Relaxed structures from a DFT study of the Σ9 (110) twist grain boundary in bcc Mo

They can include metastable forms and reference structures, such as a clean host or a free molecule. Learned potentials proposed many of the starting structures, and made any amorphous part.

One form of the boundary (Mo108), relaxed in r2SCAN:
108
Lattice="6.6838 4.7262 -0.0022 -6.6838 4.7262 0.0009 -1.2022 -2.0903 27.0123" pbc="T T T"
Mo -1.109 1.576 1.118
Mo 1.114 3.151 1.118
Mo -1.854 4.2 1.116
Mo 3.339 4.725 1.125
Mo -4.825 5.25 1.119
Mo 0.369 5.779 1.112
Mo -2.603 6.826 1.11
Mo 2.602 7.354 1.108
Mo -0.375 8.401 1.112
Mo 0.367 1.055 3.333
Mo -2.591 2.11 3.343
Mo -0.359 3.683 3.346
Mo 4.815 4.191 3.331
Mo -3.338 4.722 3.331
Mo 1.86 5.251 3.327
Mo -1.122 6.307 3.322
Mo 1.115 7.878 3.319
Mo 2.587 2.62 3.359
Mo -4.06 2.634 5.545
Mo 0.368 5.869 5.52
Mo -0.407 8.387 5.522
Mo -1.14 1.58 5.567
Mo -1.725 4.207 5.562
Mo 3.358 4.734 5.586
Mo -4.868 5.168 5.555
Mo -2.706 6.801 5.59
Mo 1.144 3.146 5.65
Mo -0.995 0.01 7.919
Mo -3.181 1.58 7.936
Mo -5.465 3.148 7.856
Mo -2.596 4.207 7.943
Mo -1.615 6.805 7.915
Mo 1.996 1.144 7.988
Mo -0.262 2.635 7.961
Mo 2.769 3.662 7.984
Mo 0.544 5.169 7.952
Mo -0.223 7.349 10.148
Mo 0.506 0.527 10.18
Mo -1.729 2.113 10.163
Mo 1.25 3.155 10.186
Mo -3.96 3.684 10.16
Mo 4.234 4.193 10.175
Mo -0.98 4.724 10.172
Mo 1.998 5.783 10.174
Mo -3.197 6.309 10.182
Mo -0.974 0.003 12.386
Mo 1.996 1.056 12.391
Mo -3.208 1.578 12.385
Mo -0.238 2.629 12.395
Mo -5.434 3.152 12.387
Mo 2.741 3.68 12.398
Mo -2.465 4.202 12.395
Mo 0.508 5.255 12.389
Mo -1.714 6.83 12.392
Mo 0.505 0.528 14.62
Mo -1.717 2.104 14.623
Mo 1.257 3.157 14.617
Mo -3.95 3.679 14.614
Mo 4.225 4.206 14.624
Mo -0.97 4.73 14.617
Mo 2 5.781 14.627
Mo -3.204 6.302 14.621
Mo -0.235 7.356 14.626
Mo 1.988 1.05 16.83
Mo -3.207 1.576 16.838
Mo -0.228 2.634 16.84
Mo -5.443 3.166 16.837
Mo -2.458 4.204 16.826
Mo 0.52 5.246 16.849
Mo -1.715 6.831 16.832
Mo -0.986 0.01 16.864
Mo 2.751 3.674 16.851
Mo -3.978 3.696 19.028
Mo -3.204 6.215 19.024
Mo 0.407 0.554 19.096
Mo -1.753 2.19 19.06
Mo 1.388 3.151 19.069
Mo -0.947 4.724 19.051
Mo 1.972 5.779 19.076
Mo -0.214 7.348 19.093
Mo 4.256 4.211 19.156
Mo 1.497 0.557 21.422
Mo -4.567 2.624 21.426
Mo 0.517 3.151 21.45
Mo -2.353 4.212 21.362
Mo -0.068 5.779 21.445
Mo -0.801 -1.029 21.49
Mo -1.577 1.489 21.492
Mo 3.66 2.191 21.457
Mo 2.852 4.724 21.466
Mo -2.324 -0.52 23.693
Mo -0.087 1.051 23.69
Mo -3.069 2.108 23.684
Mo 2.13 2.637 23.68
Mo -6.023 3.167 23.681
Mo -0.85 3.676 23.666
Mo -3.796 4.739 23.653
Mo 1.382 5.249 23.668
Mo -1.576 6.303 23.678
Mo -0.833 -1.043 25.9
Mo -3.811 0.005 25.904
Mo 1.394 0.533 25.902
Mo -1.578 1.579 25.9
Mo 3.617 2.108 25.893
Mo -4.547 2.634 25.887
Mo 0.645 3.158 25.896
Mo -2.322 4.207 25.894
Mo -0.099 5.782 25.894

One form of the boundary (Mo216), relaxed in r2SCAN:
216
Lattice="6.6838 -4.7262 -0.0052 6.6838 14.1785 -0.0046 5.9041 6.312 27.0097" pbc="T T T"
Mo 5.564 -3.149 1.111
Mo 7.793 -1.571 1.109
Mo 4.828 -0.522 1.117
Mo 1.86 0.528 1.109
Mo 7.056 1.059 1.116
Mo 4.088 2.107 1.107
Mo 9.285 2.631 1.119
Mo 6.316 3.68 1.114
Mo 3.341 4.729 1.112
Mo 8.54 5.248 1.121
Mo 5.568 6.301 1.118
Mo 10.767 6.822 1.119
Mo 7.793 7.871 1.12
Mo 4.826 8.917 1.122
Mo 10.022 9.451 1.113
Mo 7.056 10.493 1.126
Mo 9.283 12.074 1.12
Mo 6.315 13.128 1.113
Mo 7.053 -3.675 3.327
Mo 6.308 -1.05 3.336
Mo 3.343 0 3.333
Mo 8.531 0.532 3.314
Mo 5.571 1.58 3.329
Mo 2.59 2.627 3.317
Mo 4.83 4.19 3.323
Mo 4.078 6.827 3.346
Mo 9.279 7.363 3.327
Mo 11.516 8.927 3.32
Mo 8.537 9.973 3.333
Mo 5.578 11.02 3.319
Mo 10.765 11.556 3.334
Mo 7.801 12.607 3.34
Mo 7.804 3.159 3.362
Mo 10.033 4.724 3.351
Mo 7.055 5.774 3.355
Mo 6.305 8.391 3.363
Mo 7.771 -1.574 5.546
Mo 4.074 2.124 5.529
Mo 3.323 4.664 5.507
Mo 10.785 6.894 5.512
Mo 13.02 8.404 5.55
Mo 10.03 9.435 5.538
Mo 12.243 11.003 5.519
Mo 8.551 14.733 5.521
Mo 4.816 -0.52 5.585
Mo 7.043 1.043 5.59
Mo 9.222 2.634 5.613
Mo 6.351 3.664 5.579
Mo 8.673 5.307 5.559
Mo 5.447 6.237 5.557
Mo 7.752 7.885 5.583
Mo 4.883 8.909 5.621
Mo 7.058 10.51 5.592
Mo 9.284 12.072 5.588
Mo 2.406 2.775 7.841
Mo 11.679 8.781 7.848
Mo 13.733 10.5 7.802
Mo 6.801 -0.422 7.931
Mo 9.614 0.83 7.927
Mo 4.677 1.181 7.896
Mo 10.37 3.425 7.948
Mo 5.122 3.986 7.876
Mo 11.133 6.005 7.932
Mo 8.948 7.58 7.883
Mo 9.406 10.371 7.91
Mo 7.279 11.971 7.941
Mo 11.491 12.065 7.867
Mo 9.282 13.657 7.866
Mo 7.426 2.357 7.986
Mo 8.071 4.924 7.979
Mo 5.982 6.652 7.984
Mo 6.642 9.206 7.987
Mo 3.709 3.399 10.139
Mo 10.349 8.163 10.141
Mo 8.172 0.24 10.178
Mo 5.931 1.834 10.171
Mo 8.89 2.89 10.173
Mo 11.851 3.947 10.179
Mo 6.654 4.465 10.168
Mo 9.619 5.514 10.171
Mo 4.436 6.047 10.166
Mo 12.57 6.596 10.177
Mo 7.403 7.096 10.175
Mo 13.358 9.173 10.181
Mo 8.127 9.73 10.172
Mo 11.14 10.742 10.187
Mo 14.059 11.844 10.177
Mo 8.918 12.32 10.198
Mo 11.816 13.424 10.191
Mo 9.595 14.999 10.179
Mo 9.631 0.786 12.382
Mo 7.395 2.363 12.39
Mo 10.37 3.419 12.399
Mo 5.168 3.94 12.387
Mo 8.139 4.991 12.394
Mo 11.11 6.051 12.378
Mo 5.916 6.571 12.395
Mo 8.889 7.625 12.384
Mo 11.862 8.669 12.403
Mo 6.664 9.199 12.388
Mo 14.822 9.727 12.398
Mo 9.639 10.236 12.397
Mo 12.598 11.301 12.404
Mo 7.405 11.817 12.404
Mo 15.562 12.344 12.399
Mo 10.369 12.877 12.408
Mo 13.335 13.923 12.394
Mo 11.098 15.504 12.394
Mo 8.153 0.262 14.619
Mo 11.113 1.312 14.61
Mo 5.916 1.842 14.62
Mo 8.883 2.889 14.606
Mo 3.689 3.421 14.615
Mo 11.847 3.948 14.61
Mo 6.653 4.464 14.61
Mo 9.613 5.529 14.617
Mo 12.587 6.567 14.626
Mo 7.39 7.096 14.611
Mo 10.362 8.14 14.63
Mo 13.335 9.194 14.619
Mo 8.141 9.714 14.636
Mo 11.113 10.774 14.62
Mo 14.083 11.825 14.627
Mo 8.882 12.346 14.615
Mo 11.856 13.402 14.624
Mo 9.621 14.979 14.632
Mo 9.656 0.766 16.835
Mo 7.435 2.341 16.823
Mo 10.333 3.445 16.816
Mo 5.192 3.921 16.837
Mo 8.112 5.023 16.827
Mo 11.125 6.035 16.842
Mo 5.894 6.592 16.833
Mo 11.848 8.669 16.839
Mo 6.682 9.169 16.837
Mo 14.816 9.719 16.848
Mo 9.632 10.251 16.843
Mo 12.598 11.3 16.846
Mo 7.4 11.818 16.835
Mo 10.361 12.876 16.841
Mo 13.32 13.931 16.843
Mo 11.079 15.525 16.836
Mo 8.902 7.602 16.873
Mo 15.542 12.366 16.875
Mo 12.609 6.56 19.027
Mo 13.269 9.113 19.03
Mo 11.18 10.841 19.035
Mo 11.825 13.408 19.028
Mo 9.97 2.109 19.148
Mo 7.76 3.701 19.147
Mo 11.972 3.794 19.073
Mo 9.846 5.394 19.103
Mo 10.303 8.185 19.131
Mo 8.118 9.76 19.082
Mo 14.129 11.78 19.138
Mo 8.881 12.34 19.066
Mo 14.575 14.585 19.118
Mo 9.637 14.936 19.087
Mo 12.45 16.187 19.083
Mo 5.518 5.265 19.212
Mo 7.573 6.985 19.166
Mo 16.845 12.99 19.173
Mo 9.968 3.693 21.426
Mo 12.193 5.256 21.422
Mo 14.369 6.856 21.393
Mo 11.499 7.88 21.431
Mo 12.9 12.101 21.435
Mo 10.029 13.131 21.401
Mo 12.209 14.722 21.424
Mo 14.435 16.285 21.429
Mo 10.7 1.032 21.493
Mo 7.009 4.762 21.495
Mo 9.221 6.331 21.476
Mo 6.232 7.361 21.464
Mo 8.466 8.871 21.502
Mo 13.804 9.529 21.457
Mo 10.578 10.458 21.454
Mo 15.928 11.101 21.507
Mo 15.177 13.641 21.485
Mo 11.48 17.339 21.468
Mo 11.45 3.158 23.674
Mo 8.487 4.21 23.68
Mo 13.673 4.745 23.695
Mo 10.714 5.793 23.681
Mo 7.735 6.839 23.694
Mo 12.947 7.374 23.651
Mo 9.973 8.402 23.687
Mo 15.173 8.938 23.668
Mo 12.196 9.991 23.659
Mo 9.218 11.041 23.663
Mo 14.421 11.576 23.691
Mo 11.448 12.606 23.652
Mo 16.661 13.138 23.697
Mo 13.681 14.185 23.685
Mo 10.72 15.234 23.7
Mo 15.908 15.765 23.681
Mo 12.944 16.815 23.678
Mo 12.198 19.44 23.687
Mo 12.936 2.637 25.901
Mo 9.968 3.691 25.894
Mo 12.195 5.272 25.888
Mo 9.229 6.314 25.901
Mo 14.425 6.848 25.892
Mo 11.459 7.894 25.894
Mo 8.484 8.943 25.895
Mo 13.683 9.464 25.896
Mo 10.711 10.517 25.893
Mo 15.91 11.036 25.902
Mo 12.935 12.085 25.9
Mo 9.966 13.134 25.895
Mo 15.164 13.659 25.907
Mo 12.195 14.706 25.898
Mo 17.391 15.237 25.905
Mo 14.424 16.287 25.897
Mo 11.458 17.337 25.905
Mo 13.687 18.915 25.903
